Relaxed point defects in Ta3Ge (I-4)

Each is one defect in a periodic cell, named by the atoms that it adds and removes. Nearby atoms may have rearranged, and its site needn't be the most stable one. Unless it was free, the lattice is the bulk crystal's, which may come from another functional.

One interstitial Br atom (BrGe16Ta48), relaxed in r2SCAN with the lattice free:
65
Lattice="0 0 10.4426 0 -10.3985 0 10.3985 0 0" pbc="T T T"
Ta 2.192 -7.183 0.026
Ta 8.212 -3.223 0.026
Ta 7.275 -8.107 0.052
Ta 9.531 -6.202 0.089
Ta 0.873 -4.205 0.089
Ta 3.129 -2.299 0.052
Ta 0.131 -8.872 1.222
Ge 4.953 -7.342 1.214
Ge 5.451 -3.065 1.215
Ta 10.273 -1.534 1.222
Ge 8.263 -10.154 1.387
Ta 6.732 -5.331 1.379
Ta 3.672 -5.075 1.379
Ge 2.141 -0.253 1.387
Ta 2.907 -8.33 2.55
Ta 1.001 -6.073 2.513
Ta 9.403 -4.333 2.513
Ta 7.497 -2.077 2.55
Ta 6.087 -9.375 2.64
Ta 8.421 -7.392 2.576
Ta 1.983 -3.014 2.576
Ta 4.317 -1.031 2.64
Ge 0.232 -8.223 3.833
Ta 5.1 -6.696 3.835
Ta 5.304 -3.711 3.835
Ge 10.172 -2.184 3.833
Ta 8.902 -10.29 3.979
Ge 7.385 -5.411 3.991
Ge 3.019 -4.995 3.991
Ta 1.502 -0.117 3.979
Ta 4.035 -9.342 4.727
Ta 6.369 -1.064 4.727
Ta 7.285 -8.11 5.143
Ta 3.119 -2.297 5.143
Ta 2.184 -7.195 5.294
Ta 9.526 -6.202 5.313
Ta 0.878 -4.204 5.313
Ta 8.22 -3.212 5.294
Ge 4.959 -7.36 6.439
Ge 5.445 -3.047 6.439
Ta 0.122 -8.883 6.457
Ta 10.282 -1.524 6.457
Br 5.202 -0.004 6.522
Ge 8.245 -10.159 6.605
Ta 6.722 -5.323 6.587
Ta 3.682 -5.084 6.587
Ge 2.159 -0.247 6.605
Ta 1.002 -6.078 7.732
Ta 9.402 -4.328 7.732
Ta 8.41 -7.385 7.751
Ta 1.994 -3.022 7.751
Ta 2.909 -8.319 7.901
Ta 7.495 -2.087 7.901
Ta 6.263 -9.236 8.317
Ta 4.142 -1.171 8.317
Ge 0.211 -8.219 9.053
Ta 5.089 -6.702 9.065
Ta 5.315 -3.704 9.065
Ge 10.193 -2.187 9.053
Ta 8.909 -10.301 9.209
Ge 7.382 -5.433 9.211
Ge 3.022 -4.974 9.211
Ta 1.495 -0.106 9.209
Ta 4.175 -9.518 10.404
Ta 6.23 -0.889 10.404
